Relaxed structures from a DFT study of Co on W's site beside a vacancy of Se in free-standing monolayer 2H-WSe2

They can include metastable forms and reference structures, such as a clean host or a free molecule. Learned potentials proposed many of the starting structures, and made any amorphous part.

A slab (CoSe71W35, charge +1), relaxed in r2SCAN+rVV10:
107
Lattice="19.7951 0 0 -9.8975 17.143 0 0 0 19" pbc="T T F"
Se 6.547 1.915 7.84
Se 9.898 1.91 7.833
Se 13.248 1.915 7.84
Se 8.237 4.748 7.838
Se 11.558 4.747 7.838
Se 4.923 4.766 7.833
Se 14.872 4.765 7.833
Se -1.626 4.858 7.757
Se 1.627 4.859 7.757
Se -3.3 7.648 7.833
Se 3.3 7.648 7.833
Se 6.592 7.602 7.83
Se 9.897 7.589 7.831
Se 13.203 7.601 7.83
Se 0 7.684 7.831
Se 8.241 10.432 7.834
Se 11.554 10.432 7.834
Se -4.939 10.464 7.827
Se -1.648 10.507 7.83
Se 1.648 10.508 7.83
Se 4.938 10.464 7.827
Se -6.574 13.273 7.814
Se -3.301 13.341 7.839
Se 3.301 13.341 7.839
Se 6.574 13.273 7.814
Se 9.897 13.254 7.834
Se 0 13.358 7.83
Se -4.952 16.173 7.808
Se -1.661 16.21 7.841
Se 1.661 16.21 7.841
Se 4.952 16.173 7.808
Se 3.148 1.918 7.894
Se 16.647 1.917 7.894
Se -8.24 16.105 7.873
Se 8.239 16.105 7.873
W 6.558 0.003 9.5
W 9.897 0.017 9.5
W 13.237 0.003 9.5
Se 0.002 1.349 9.502
W 8.23 2.844 9.5
W 11.565 2.844 9.5
W 4.893 2.882 9.5
W 14.902 2.881 9.5
W -1.51 3.156 9.5
W 1.509 3.158 9.5
W -3.275 5.744 9.5
W 3.276 5.745 9.5
W 6.579 5.705 9.5
W 9.897 5.694 9.5
W 13.217 5.705 9.5
W 0 5.771 9.5
W 8.244 8.535 9.5
W 11.551 8.535 9.5
W -1.654 8.611 9.5
W 1.653 8.611 9.5
W 4.951 8.572 9.5
W 14.844 8.571 9.5
W -3.302 11.431 9.5
W 3.301 11.432 9.5
W 6.584 11.39 9.5
W 9.897 11.366 9.5
W 13.211 11.39 9.5
W 0 11.457 9.5
W 8.198 14.173 9.5
W 11.596 14.173 9.5
W -4.967 14.278 9.5
W -1.65 14.3 9.5
W 1.649 14.3 9.5
W 4.966 14.278 9.5
Co 9.896 16.313 9.5
W -6.557 17.088 9.5
W 6.558 17.088 9.5
Se 3.148 1.918 11.106
Se 16.647 1.918 11.106
Se -8.239 16.104 11.127
Se 8.238 16.105 11.128
Se 6.547 1.915 11.159
Se 9.897 1.91 11.167
Se 13.248 1.915 11.159
Se 8.237 4.748 11.161
Se 11.558 4.747 11.161
Se 4.923 4.766 11.166
Se 14.872 4.765 11.166
Se -1.627 4.858 11.243
Se 1.627 4.859 11.243
Se -3.3 7.648 11.167
Se 3.3 7.648 11.167
Se 6.592 7.602 11.169
Se 9.898 7.589 11.168
Se 13.203 7.601 11.169
Se 0 7.684 11.169
Se 8.241 10.432 11.166
Se 11.554 10.432 11.166
Se -4.939 10.464 11.172
Se -1.648 10.507 11.17
Se 1.648 10.508 11.17
Se 4.938 10.464 11.172
Se -6.574 13.273 11.186
Se -3.301 13.34 11.161
Se 3.301 13.341 11.161
Se 6.573 13.273 11.186
Se 9.897 13.254 11.165
Se 0 13.358 11.17
Se -4.952 16.173 11.192
Se -1.661 16.21 11.159
Se 1.661 16.21 11.159
Se 4.951 16.173 11.192

A slab (CoSe71W35, charge +1, net moment 2 μB), relaxed in r2SCAN+rVV10:
107
Lattice="19.7951 0 0 -9.8975 17.143 0 0 0 19" pbc="T T F"
Se 3.296 1.917 7.809
Se 16.497 1.918 7.809
Se -1.664 4.786 7.804
Se 1.662 4.785 7.804
Se -6.575 13.302 7.825
Se 6.576 13.304 7.826
Se 9.897 13.311 7.83
Se -8.222 16.146 7.793
Se 8.225 16.15 7.795
Se -4.927 16.178 7.819
Se 4.927 16.178 7.818
Se 6.595 1.92 7.854
Se 9.897 1.915 7.864
Se 13.198 1.92 7.854
Se 4.948 4.771 7.866
Se 8.247 4.767 7.874
Se 11.546 4.767 7.874
Se 14.845 4.771 7.866
Se -3.305 7.621 7.866
Se -0.001 7.622 7.867
Se 3.304 7.621 7.866
Se 6.599 7.618 7.872
Se 9.897 7.616 7.876
Se 13.194 7.618 7.871
Se -4.946 10.466 7.865
Se -1.649 10.475 7.861
Se 1.648 10.475 7.861
Se 4.946 10.467 7.865
Se 8.245 10.464 7.862
Se 11.549 10.464 7.861
Se -3.29 13.325 7.852
Se 0 13.333 7.857
Se 3.29 13.326 7.852
Se -1.646 16.197 7.854
Se 1.645 16.197 7.854
Se -0.002 1.708 8.138
Co 9.902 16.73 9.32
W 3.325 0.012 9.461
W 6.588 0.007 9.508
W 9.897 0.008 9.523
W 13.206 0.007 9.509
W 16.467 0.014 9.461
W -1.667 2.943 9.456
W 1.663 2.942 9.456
W 4.928 2.857 9.515
W 8.242 2.858 9.532
W 11.551 2.858 9.532
W 14.865 2.858 9.515
W -3.283 5.711 9.53
W -0.001 5.684 9.511
W 3.281 5.711 9.53
W 6.594 5.717 9.539
W 9.897 5.714 9.542
W 13.2 5.717 9.539
W -1.654 8.572 9.528
W 1.653 8.572 9.528
W 4.95 8.568 9.537
W 8.246 8.571 9.539
W 11.548 8.571 9.538
W 14.844 8.568 9.536
W -6.599 11.428 9.523
W -3.298 11.427 9.526
W 0 11.429 9.526
W 3.297 11.428 9.526
W 6.599 11.429 9.523
W 9.897 11.426 9.517
W -8.216 14.278 9.472
W -4.953 14.282 9.502
W -1.65 14.29 9.519
W 1.649 14.29 9.519
W 4.953 14.283 9.503
W 8.218 14.28 9.473
Se -8.323 16.273 11.025
Se 8.326 16.278 11.023
Se 3.211 1.902 11.147
Se 16.581 1.903 11.148
Se 9.898 13.366 11.146
Se 6.576 1.903 11.184
Se 9.897 1.905 11.196
Se 13.218 1.903 11.184
Se -1.623 4.742 11.2
Se 1.621 4.741 11.2
Se 4.935 4.754 11.19
Se 8.243 4.758 11.204
Se 11.551 4.758 11.204
Se 14.859 4.755 11.19
Se -3.295 7.615 11.198
Se -0.001 7.603 11.179
Se 3.294 7.615 11.198
Se 6.596 7.62 11.207
Se 9.897 7.621 11.206
Se 13.197 7.62 11.207
Se -4.95 10.481 11.194
Se -1.649 10.478 11.194
Se 1.648 10.478 11.194
Se 4.949 10.482 11.194
Se 8.25 10.487 11.194
Se 11.544 10.486 11.194
Se -6.604 13.348 11.177
Se -3.305 13.341 11.181
Se 0 13.34 11.187
Se 3.305 13.342 11.181
Se 6.605 13.35 11.177
Se -4.967 16.193 11.16
Se -1.659 16.198 11.181
Se 1.659 16.198 11.181
Se 4.966 16.194 11.161

A slab (CoSe71W35, charge +1, net moment 2 μB), relaxed in r2SCAN+rVV10:
107
Lattice="19.7951 0 0 -9.8975 17.143 0 0 0 19" pbc="T T F"
Se 3.309 1.917 7.797
Se 6.603 1.921 7.829
Se 9.897 1.912 7.827
Se 13.191 1.921 7.827
Se 16.487 1.916 7.796
Se -1.665 4.777 7.787
Se 1.665 4.776 7.791
Se 4.951 4.779 7.846
Se 8.25 4.766 7.833
Se 11.544 4.766 7.832
Se 14.844 4.78 7.844
Se -3.304 7.628 7.824
Se 3.304 7.628 7.825
Se 6.599 7.618 7.825
Se 9.897 7.615 7.826
Se 13.195 7.618 7.824
Se -4.939 10.465 7.817
Se -1.644 10.472 7.82
Se 1.644 10.472 7.82
Se 4.938 10.464 7.818
Se 8.242 10.461 7.811
Se 11.552 10.461 7.811
Se -6.562 13.293 7.779
Se -3.285 13.326 7.816
Se 0 13.333 7.819
Se 3.284 13.326 7.815
Se 6.562 13.292 7.778
Se 9.898 13.305 7.794
Se -8.196 16.146 7.789
Se 8.195 16.146 7.788
Se -4.917 16.179 7.794
Se -1.645 16.198 7.823
Se 1.644 16.198 7.822
Se 4.915 16.178 7.792
Se 0 7.603 7.851
Se -0.001 1.531 9.047
W -8.187 14.245 9.441
W 8.187 14.245 9.44
Co 9.897 16.436 9.352
W 3.368 0.016 9.458
W 6.596 0.005 9.486
W 9.897 0.008 9.492
W 13.198 0.004 9.484
W 16.425 0.014 9.456
W 4.95 2.86 9.498
W 8.252 2.861 9.498
W 11.543 2.861 9.497
W 14.845 2.861 9.496
W 1.811 3.005 9.509
W 17.985 3.008 9.507
W -3.289 5.741 9.506
W -0.001 5.663 9.5
W 3.289 5.741 9.508
W 6.605 5.725 9.501
W 9.897 5.717 9.498
W 13.189 5.725 9.499
W -1.661 8.577 9.494
W 1.66 8.576 9.495
W 4.951 8.572 9.493
W 8.247 8.571 9.489
W 11.548 8.571 9.488
W 14.843 8.572 9.492
W -6.591 11.419 9.476
W -3.294 11.423 9.485
W 0 11.429 9.488
W 3.293 11.423 9.485
W 6.59 11.419 9.476
W 9.897 11.413 9.467
W -4.949 14.275 9.47
W -1.645 14.288 9.485
W 1.645 14.288 9.484
W 4.949 14.274 9.469
Se -8.281 16.208 11.026
Se 8.279 16.208 11.025
Se 0 7.611 11.142
Se 8.249 10.48 11.145
Se 11.545 10.48 11.145
Se -6.589 13.32 11.146
Se -3.299 13.333 11.144
Se 3.298 13.333 11.143
Se 6.589 13.321 11.146
Se 9.897 13.335 11.102
Se -4.943 16.174 11.148
Se 4.942 16.174 11.147
Se 3.295 1.884 11.178
Se 6.602 1.908 11.16
Se 9.898 1.905 11.165
Se 13.194 1.908 11.158
Se 16.5 1.883 11.176
Se -1.652 4.789 11.222
Se 1.651 4.789 11.22
Se 4.955 4.775 11.159
Se 8.252 4.766 11.167
Se 11.544 4.766 11.166
Se 14.84 4.775 11.157
Se -3.307 7.64 11.169
Se 3.306 7.641 11.171
Se 6.603 7.629 11.164
Se 9.897 7.625 11.158
Se 13.191 7.628 11.163
Se -4.948 10.479 11.152
Se -1.648 10.481 11.158
Se 1.647 10.481 11.158
Se 4.947 10.48 11.152
Se 0 13.336 11.153
Se -1.651 16.193 11.153
Se 1.651 16.193 11.152

A slab (CoSe71W35, charge +1, net moment 4 μB), relaxed in r2SCAN+rVV10:
107
Lattice="19.7951 0 0 -9.8975 17.143 0 0 0 19" pbc="T T F"
Se 3.345 1.882 7.787
Se 6.62 1.908 7.832
Se 9.897 1.903 7.827
Se 13.174 1.908 7.832
Se 16.45 1.882 7.787
Se -1.663 4.785 7.78
Se 1.662 4.785 7.781
Se 4.96 4.776 7.843
Se 8.254 4.765 7.832
Se 11.541 4.765 7.832
Se 14.834 4.776 7.844
Se -3.309 7.636 7.826
Se 3.309 7.636 7.826
Se 6.604 7.625 7.832
Se 9.897 7.619 7.83
Se 13.19 7.625 7.832
Se -4.945 10.475 7.829
Se -1.646 10.474 7.831
Se 1.646 10.475 7.831
Se 4.945 10.475 7.829
Se 8.245 10.472 7.834
Se 11.55 10.472 7.834
Se -6.583 13.317 7.822
Se -3.291 13.326 7.836
Se 0 13.33 7.83
Se 3.291 13.326 7.836
Se 6.583 13.317 7.822
Se 9.897 13.325 7.842
Se -4.922 16.17 7.82
Se -1.644 16.189 7.834
Se 1.644 16.189 7.834
Se 4.921 16.17 7.82
Se 0 7.603 7.858
Se -8.249 16.204 7.881
Se 8.249 16.205 7.881
W 3.385 0.017 9.5
W 9.897 0.003 9.5
W 16.409 0.017 9.5
Se -0.001 1.65 9.502
W 4.974 2.85 9.5
W 8.263 2.858 9.5
W 11.532 2.858 9.5
W 14.821 2.851 9.5
W 1.929 3.018 9.5
W 17.865 3.02 9.5
W -3.296 5.746 9.5
W 0 5.66 9.5
W 3.296 5.746 9.5
W 6.61 5.724 9.5
W 9.897 5.719 9.5
W 13.184 5.724 9.5
W -4.955 8.579 9.5
W -1.663 8.575 9.5
W 1.663 8.575 9.5
W 4.954 8.579 9.5
W 8.253 8.57 9.5
W 11.542 8.57 9.5
W -6.589 11.422 9.5
W -3.297 11.421 9.5
W 0 11.428 9.5
W 3.296 11.421 9.5
W 6.589 11.422 9.5
W 9.897 11.421 9.5
W -8.205 14.26 9.5
W -4.947 14.278 9.5
W -1.642 14.283 9.5
W 1.642 14.283 9.5
W 4.946 14.278 9.5
W 8.205 14.26 9.5
Co 9.898 16.482 9.501
W -3.294 17.14 9.5
W 3.294 17.14 9.5
Se 0 7.603 11.142
Se -8.249 16.204 11.12
Se 8.249 16.204 11.119
Se 3.345 1.882 11.213
Se 6.62 1.908 11.168
Se 9.897 1.903 11.172
Se 13.174 1.908 11.168
Se 16.449 1.882 11.214
Se -1.663 4.786 11.22
Se 1.662 4.785 11.219
Se 4.96 4.776 11.156
Se 8.254 4.765 11.167
Se 11.541 4.765 11.167
Se 14.834 4.776 11.156
Se -3.309 7.636 11.173
Se 3.309 7.636 11.173
Se 6.604 7.625 11.168
Se 9.897 7.619 11.169
Se 13.19 7.625 11.168
Se -4.945 10.475 11.17
Se -1.646 10.474 11.168
Se 1.646 10.474 11.168
Se 4.945 10.475 11.17
Se 8.245 10.472 11.166
Se 11.55 10.472 11.166
Se -6.583 13.317 11.178
Se -3.291 13.326 11.163
Se 0 13.33 11.17
Se 3.291 13.326 11.163
Se 6.582 13.317 11.178
Se 9.897 13.325 11.159
Se -4.922 16.17 11.18
Se -1.644 16.188 11.166
Se 1.644 16.189 11.166
Se 4.921 16.17 11.181

A slab (CoSe71W35, charge +1), relaxed in HSE06:
107
Lattice="19.7233 0 0 -9.8616 17.0809 0 0 0 19" pbc="T T F"
Se 3.252 1.92 7.836
Se 16.471 1.92 7.836
Se -1.654 4.786 7.785
Se 1.653 4.786 7.785
Se 9.861 13.243 7.829
Se -6.557 13.252 7.838
Se 6.557 13.252 7.838
Se -8.203 16.082 7.786
Se -4.909 16.12 7.822
Se 4.909 16.12 7.822
Se 8.202 16.082 7.787
Se 6.566 1.912 7.86
Se 9.862 1.91 7.879
Se 13.157 1.912 7.86
Se 4.931 4.75 7.874
Se 8.216 4.747 7.89
Se 11.507 4.747 7.89
Se 14.792 4.75 7.874
Se -3.296 7.595 7.872
Se 0 7.621 7.853
Se 3.295 7.595 7.872
Se 6.576 7.587 7.884
Se 9.862 7.581 7.891
Se 13.147 7.587 7.884
Se -4.93 10.428 7.874
Se -1.646 10.448 7.863
Se 1.646 10.448 7.863
Se 4.929 10.427 7.874
Se 8.215 10.417 7.875
Se 11.508 10.417 7.875
Se -3.281 13.281 7.859
Se 0 13.291 7.864
Se 3.281 13.281 7.859
Se -1.641 16.141 7.864
Se 1.641 16.141 7.864
Se 0 1.691 8.035
Co 9.861 16.689 9.291
W -1.551 2.97 9.427
W 1.551 2.97 9.426
W 6.557 0.009 9.513
W 9.862 0.008 9.531
W 13.166 0.009 9.513
W 4.905 2.847 9.514
W 8.205 2.842 9.542
W 11.518 2.843 9.542
W 14.818 2.848 9.514
W -3.259 5.682 9.528
W 0 5.682 9.484
W 3.259 5.682 9.528
W 6.564 5.694 9.548
W 13.159 5.694 9.548
W 1.648 8.55 9.523
W 4.932 8.535 9.543
W 8.216 8.533 9.55
W 11.507 8.533 9.55
W 14.791 8.536 9.543
W -1.648 8.55 9.523
W -3.288 11.39 9.53
W 0 11.393 9.527
W 3.287 11.39 9.53
W 6.574 11.383 9.531
W 9.861 11.379 9.526
W 13.149 11.383 9.531
W -8.211 14.222 9.473
W -4.938 14.236 9.506
W -1.646 14.241 9.524
W 1.646 14.24 9.524
W 4.937 14.236 9.507
W 8.21 14.222 9.473
W -6.57 17.071 9.454
W 6.569 17.071 9.455
W 9.862 5.688 9.555
Se -8.309 16.223 11.015
Se 8.309 16.223 11.015
Se 3.135 1.916 11.106
Se 16.588 1.916 11.106
Se 6.536 1.894 11.189
Se 9.862 1.897 11.2
Se 13.187 1.894 11.189
Se -1.579 4.731 11.192
Se 1.579 4.73 11.192
Se 4.903 4.729 11.19
Se 8.208 4.737 11.21
Se 11.515 4.737 11.21
Se 14.82 4.73 11.191
Se -3.274 7.583 11.192
Se 0 7.582 11.164
Se 3.274 7.582 11.192
Se 6.568 7.589 11.214
Se 9.862 7.587 11.215
Se 13.156 7.589 11.214
Se -4.929 10.443 11.197
Se -1.643 10.443 11.191
Se 1.642 10.443 11.191
Se 4.929 10.443 11.197
Se 8.219 10.444 11.2
Se 11.504 10.444 11.2
Se -6.588 13.304 11.172
Se -3.297 13.297 11.182
Se 0 13.294 11.187
Se 3.296 13.297 11.182
Se 6.587 13.304 11.172
Se 9.861 13.308 11.155
Se -4.96 16.142 11.158
Se -1.658 16.141 11.182
Se 1.657 16.141 11.182
Se 4.959 16.142 11.159

A slab (CoSe71W35, charge +1), relaxed in HSE06:
107
Lattice="19.7233 0 0 -9.8616 17.0809 0 0 0 19" pbc="T T F"
Se 6.526 1.911 7.844
Se 9.862 1.906 7.836
Se 13.197 1.91 7.843
Se 8.207 4.734 7.841
Se 11.516 4.734 7.841
Se -1.619 4.847 7.761
Se 1.62 4.849 7.76
Se 4.906 4.752 7.836
Se 14.817 4.752 7.836
Se -3.288 7.623 7.836
Se 3.288 7.624 7.836
Se 6.568 7.577 7.834
Se 9.862 7.564 7.835
Se 13.156 7.577 7.833
Se 0 7.663 7.832
Se -4.92 10.428 7.83
Se 4.92 10.428 7.83
Se 8.21 10.397 7.838
Se 11.513 10.397 7.838
Se -1.642 10.472 7.833
Se 1.642 10.473 7.833
Se -6.548 13.226 7.818
Se 6.548 13.227 7.818
Se 9.861 13.207 7.837
Se -3.288 13.294 7.842
Se 0 13.312 7.833
Se 3.288 13.294 7.842
Se -4.929 16.116 7.81
Se 4.928 16.116 7.81
Se -1.654 16.153 7.844
Se 1.653 16.153 7.844
Se 3.139 1.916 7.902
Se 16.584 1.916 7.902
Se -8.206 16.048 7.878
Se 8.205 16.049 7.879
W 6.537 0.004 9.5
W 9.861 0.019 9.5
W 13.186 0.004 9.5
Se 0.002 1.343 9.502
W 8.201 2.837 9.5
W 11.522 2.837 9.5
W 4.879 2.877 9.5
W 14.844 2.876 9.5
W -1.492 3.152 9.5
W 1.492 3.155 9.5
W -3.265 5.726 9.5
W 3.265 5.726 9.5
W 6.554 5.688 9.5
W 9.862 5.676 9.5
W 13.169 5.687 9.5
W 0 5.761 9.5
W -4.933 8.543 9.5
W 4.933 8.543 9.5
W 8.214 8.507 9.5
W 11.509 8.506 9.5
W -1.647 8.583 9.5
W 1.647 8.583 9.5
W 9.861 11.327 9.5
W -3.289 11.393 9.5
W 0 11.418 9.5
W 3.289 11.393 9.5
W 6.558 11.351 9.5
W 13.165 11.35 9.5
W 8.17 14.119 9.5
W 11.552 14.118 9.5
W -4.946 14.229 9.5
W 4.945 14.229 9.5
W -1.643 14.25 9.5
W 1.643 14.25 9.5
Co 9.861 16.245 9.501
W -6.527 17.026 9.5
W 6.527 17.027 9.5
Se 3.139 1.916 11.098
Se 16.584 1.916 11.098
Se -8.205 16.048 11.123
Se 8.205 16.049 11.122
Se 6.526 1.911 11.156
Se 9.862 1.906 11.163
Se 13.197 1.911 11.156
Se 8.207 4.734 11.158
Se 11.516 4.734 11.158
Se -1.62 4.847 11.239
Se 1.62 4.849 11.24
Se 4.907 4.752 11.164
Se 14.817 4.752 11.164
Se -3.288 7.623 11.163
Se 3.288 7.624 11.163
Se 6.568 7.577 11.166
Se 9.862 7.564 11.164
Se 13.156 7.577 11.166
Se 0 7.664 11.167
Se -4.92 10.428 11.169
Se 4.92 10.428 11.169
Se 8.21 10.396 11.162
Se 11.513 10.396 11.162
Se -1.642 10.472 11.166
Se 1.642 10.473 11.166
Se -6.548 13.226 11.182
Se 6.548 13.227 11.182
Se 9.861 13.207 11.163
Se -3.288 13.294 11.158
Se 0 13.312 11.166
Se 3.288 13.294 11.158
Se -4.929 16.116 11.19
Se 4.928 16.116 11.19
Se -1.654 16.153 11.156
Se 1.653 16.153 11.156

A slab (CoSe71W35, charge +1, net moment 2 μB), relaxed in HSE06:
107
Lattice="19.7233 0 0 -9.8616 17.0809 0 0 0 19" pbc="T T F"
Se 3.286 1.903 7.815
Se 16.437 1.903 7.815
Se -1.664 4.791 7.796
Se 1.664 4.791 7.797
Se -6.546 13.247 7.83
Se 6.547 13.248 7.83
Se 9.862 13.255 7.837
Se -8.18 16.078 7.797
Se -4.9 16.113 7.82
Se 4.899 16.113 7.82
Se 8.181 16.079 7.797
Se 6.573 1.911 7.855
Se 9.861 1.906 7.865
Se 13.15 1.911 7.855
Se 8.218 4.749 7.875
Se 11.505 4.749 7.875
Se 4.932 4.755 7.866
Se 14.791 4.755 7.866
Se -3.295 7.601 7.868
Se 0 7.603 7.868
Se 3.294 7.601 7.868
Se 6.576 7.59 7.874
Se 9.862 7.587 7.878
Se 13.147 7.59 7.874
Se -4.927 10.428 7.869
Se -1.642 10.44 7.865
Se 1.642 10.44 7.865
Se 4.927 10.428 7.869
Se 8.215 10.423 7.867
Se 11.508 10.422 7.867
Se -3.276 13.275 7.857
Se 0 13.284 7.861
Se 3.276 13.275 7.857
Se -1.637 16.135 7.857
Se 1.637 16.136 7.857
Se 0 1.742 8.134
Co 9.863 16.647 9.332
W -1.661 2.961 9.443
W 1.66 2.961 9.443
W 6.568 0.004 9.508
W 9.862 0.007 9.523
W 13.156 0.004 9.508
W 4.913 2.849 9.511
W 8.213 2.846 9.529
W 11.51 2.846 9.53
W 14.81 2.849 9.511
W -3.274 5.697 9.528
W 0 5.674 9.508
W 3.274 5.697 9.528
W 6.57 5.695 9.537
W 9.861 5.691 9.54
W 13.153 5.695 9.537
W -1.648 8.545 9.528
W 1.648 8.545 9.528
W 4.933 8.538 9.537
W 8.216 8.536 9.539
W 11.507 8.536 9.539
W 14.79 8.538 9.537
W -6.572 11.382 9.526
W -3.285 11.385 9.528
W 0 11.389 9.528
W 3.285 11.385 9.528
W 6.572 11.382 9.526
W 9.862 11.378 9.52
W -8.182 14.206 9.476
W -4.931 14.228 9.505
W -1.642 14.237 9.52
W 1.642 14.237 9.52
W 4.931 14.229 9.505
W 8.183 14.207 9.477
W -6.539 17.074 9.461
W 6.538 17.075 9.461
Se -8.277 16.201 11.03
Se 8.278 16.202 11.029
Se 3.2 1.894 11.132
Se 16.523 1.895 11.132
Se 9.862 13.306 11.147
Se 6.552 1.896 11.178
Se 9.861 1.898 11.191
Se 13.171 1.897 11.178
Se -1.62 4.74 11.196
Se 1.62 4.74 11.196
Se 4.918 4.737 11.184
Se 8.213 4.739 11.198
Se 11.509 4.739 11.198
Se 14.805 4.737 11.184
Se -3.284 7.591 11.195
Se 0 7.581 11.175
Se 3.284 7.591 11.195
Se 6.573 7.589 11.204
Se 9.862 7.589 11.203
Se 13.15 7.589 11.204
Se -4.93 10.441 11.194
Se -1.642 10.441 11.193
Se 1.642 10.441 11.193
Se 4.93 10.441 11.194
Se 8.219 10.443 11.192
Se 11.504 10.443 11.192
Se -6.573 13.292 11.178
Se -3.29 13.291 11.18
Se 0 13.292 11.186
Se 3.29 13.291 11.18
Se 6.574 13.292 11.178
Se -4.939 16.132 11.161
Se -1.651 16.139 11.179
Se 1.65 16.139 11.179
Se 4.939 16.132 11.161

A slab (CoSe71W35, charge +1, net moment 2 μB), relaxed in HSE06:
107
Lattice="19.7233 0 0 -9.8616 17.0809 0 0 0 19" pbc="T T F"
Se 3.286 1.897 7.816
Se 16.437 1.897 7.816
Se -1.664 4.786 7.796
Se 1.664 4.786 7.796
Se -6.547 13.242 7.831
Se 6.547 13.243 7.831
Se 9.861 13.251 7.838
Se -8.182 16.073 7.799
Se -4.9 16.107 7.821
Se 4.9 16.107 7.821
Se 8.182 16.074 7.799
Se 6.573 1.906 7.856
Se 9.861 1.901 7.865
Se 13.15 1.905 7.856
Se 4.932 4.749 7.866
Se 8.218 4.744 7.875
Se 11.505 4.744 7.875
Se 14.791 4.749 7.866
Se -3.295 7.596 7.868
Se 0 7.598 7.868
Se 3.294 7.596 7.869
Se 6.576 7.585 7.874
Se 9.861 7.582 7.879
Se 13.147 7.585 7.874
Se -4.927 10.423 7.869
Se -1.642 10.435 7.865
Se 1.642 10.435 7.865
Se 4.927 10.423 7.869
Se 8.215 10.417 7.867
Se 11.508 10.417 7.867
Se -3.276 13.27 7.858
Se 0 13.279 7.861
Se 3.276 13.27 7.858
Se -1.638 16.13 7.857
Se 1.637 16.13 7.857
Se 0 1.737 8.134
Co 9.862 16.644 9.335
W -1.661 2.956 9.443
W 1.66 2.956 9.443
W 6.567 -0.002 9.509
W 9.861 0.002 9.523
W 13.155 -0.002 9.509
W 4.913 2.844 9.511
W 8.213 2.841 9.53
W 11.51 2.841 9.53
W 14.81 2.843 9.511
W -3.274 5.692 9.528
W 0 5.669 9.507
W 3.274 5.692 9.528
W 6.57 5.69 9.537
W 9.862 5.686 9.54
W 13.153 5.69 9.537
W -1.648 8.539 9.528
W 1.648 8.539 9.529
W 4.933 8.532 9.537
W 8.216 8.531 9.539
W 11.507 8.531 9.539
W 14.79 8.532 9.537
W -3.285 11.379 9.528
W 0 11.384 9.528
W 3.285 11.379 9.528
W 6.572 11.377 9.526
W 9.861 11.373 9.52
W 13.151 11.377 9.526
W -8.183 14.201 9.478
W -4.931 14.223 9.506
W -1.642 14.232 9.521
W 1.642 14.232 9.521
W 4.931 14.223 9.505
W 8.182 14.201 9.478
W -6.539 17.069 9.462
W 6.538 17.069 9.462
Se -8.277 16.196 11.032
Se 8.277 16.196 11.031
Se 3.199 1.889 11.133
Se 16.524 1.889 11.133
Se 9.861 13.301 11.148
Se 6.552 1.891 11.179
Se 9.861 1.892 11.191
Se 13.171 1.891 11.178
Se -1.62 4.735 11.196
Se 1.62 4.735 11.196
Se 4.918 4.732 11.184
Se 8.214 4.734 11.198
Se 11.509 4.734 11.198
Se 14.805 4.732 11.184
Se -3.284 7.586 11.195
Se 0 7.576 11.175
Se 3.284 7.586 11.195
Se 6.573 7.584 11.204
Se 9.861 7.584 11.203
Se 13.15 7.584 11.204
Se -4.93 10.435 11.194
Se -1.642 10.435 11.193
Se 1.642 10.435 11.193
Se 4.929 10.435 11.194
Se 8.219 10.437 11.193
Se 11.504 10.437 11.193
Se -6.573 13.287 11.179
Se -3.29 13.286 11.18
Se 0 13.286 11.187
Se 3.289 13.286 11.18
Se 6.573 13.287 11.179
Se -4.94 16.126 11.161
Se -1.651 16.134 11.179
Se 1.65 16.134 11.179
Se 4.939 16.126 11.161

A slab (CoSe71W35, charge +1, net moment 4 μB), relaxed in HSE06:
107
Lattice="19.7233 0 0 -9.8616 17.0809 0 0 0 19" pbc="T T F"
Se 3.345 1.877 7.796
Se 6.602 1.9 7.835
Se 9.862 1.897 7.831
Se 13.122 1.9 7.834
Se 16.379 1.877 7.796
Se 8.226 4.749 7.835
Se 11.498 4.749 7.835
Se -1.663 4.78 7.78
Se 1.663 4.78 7.78
Se 4.945 4.762 7.848
Se 14.779 4.762 7.847
Se -3.298 7.614 7.827
Se 3.298 7.614 7.827
Se 6.581 7.597 7.834
Se 9.862 7.593 7.835
Se 13.143 7.597 7.834
Se -4.925 10.435 7.834
Se -1.639 10.436 7.833
Se 1.639 10.436 7.833
Se 4.926 10.435 7.834
Se 8.216 10.433 7.837
Se 11.508 10.433 7.837
Se -6.546 13.258 7.818
Se -3.276 13.277 7.84
Se 0 13.281 7.834
Se 3.277 13.277 7.839
Se 6.546 13.258 7.818
Se 9.862 13.276 7.847
Se -4.894 16.109 7.819
Se -1.635 16.129 7.835
Se 1.635 16.129 7.835
Se 4.895 16.109 7.819
Se 0 7.576 7.863
Se -8.2 16.128 7.89
Se 8.201 16.128 7.889
W 3.392 0.014 9.5
W 9.862 0.003 9.499
W 16.331 0.013 9.5
Se 0 1.668 9.502
W 4.965 2.843 9.5
W 8.234 2.848 9.499
W 11.49 2.848 9.499
W 14.758 2.843 9.5
W 1.927 3.027 9.5
W 17.797 3.028 9.5
W 0 5.639 9.5
W -3.288 5.734 9.5
W 3.288 5.734 9.5
W 6.589 5.705 9.5
W 9.862 5.698 9.499
W 13.135 5.705 9.499
W -1.658 8.546 9.5
W 1.659 8.546 9.5
W 4.937 8.546 9.5
W 8.22 8.541 9.5
W 11.504 8.541 9.499
W 14.787 8.546 9.5
W -6.565 11.38 9.5
W -3.281 11.379 9.5
W 0 11.385 9.5
W 3.281 11.379 9.5
W 6.565 11.38 9.5
W 9.862 11.377 9.5
W -8.156 14.182 9.5
W -4.926 14.224 9.5
W -1.635 14.232 9.499
W 1.635 14.232 9.499
W 4.927 14.224 9.5
W 8.157 14.182 9.5
Co 9.862 16.423 9.5
W -3.276 17.076 9.5
W 3.276 17.076 9.499
Se 0 7.576 11.137
Se -8.2 16.127 11.111
Se 8.2 16.127 11.111
Se 3.345 1.877 11.204
Se 6.602 1.9 11.165
Se 9.862 1.897 11.168
Se 13.122 1.9 11.164
Se 16.379 1.877 11.204
Se 8.226 4.749 11.164
Se 11.498 4.749 11.164
Se -1.663 4.78 11.22
Se 1.663 4.78 11.22
Se 4.945 4.762 11.152
Se 14.779 4.762 11.152
Se -3.298 7.614 11.172
Se 3.298 7.614 11.172
Se 6.581 7.597 11.165
Se 9.862 7.593 11.163
Se 13.143 7.597 11.165
Se -4.925 10.435 11.165
Se -1.639 10.436 11.166
Se 1.639 10.436 11.166
Se 4.926 10.435 11.165
Se 8.216 10.433 11.163
Se 11.508 10.433 11.163
Se -6.546 13.258 11.182
Se -3.276 13.277 11.16
Se 0 13.281 11.165
Se 3.277 13.277 11.16
Se 6.546 13.258 11.182
Se 9.862 13.275 11.153
Se -4.894 16.109 11.181
Se -1.635 16.129 11.164
Se 1.635 16.129 11.163
Se 4.894 16.109 11.18
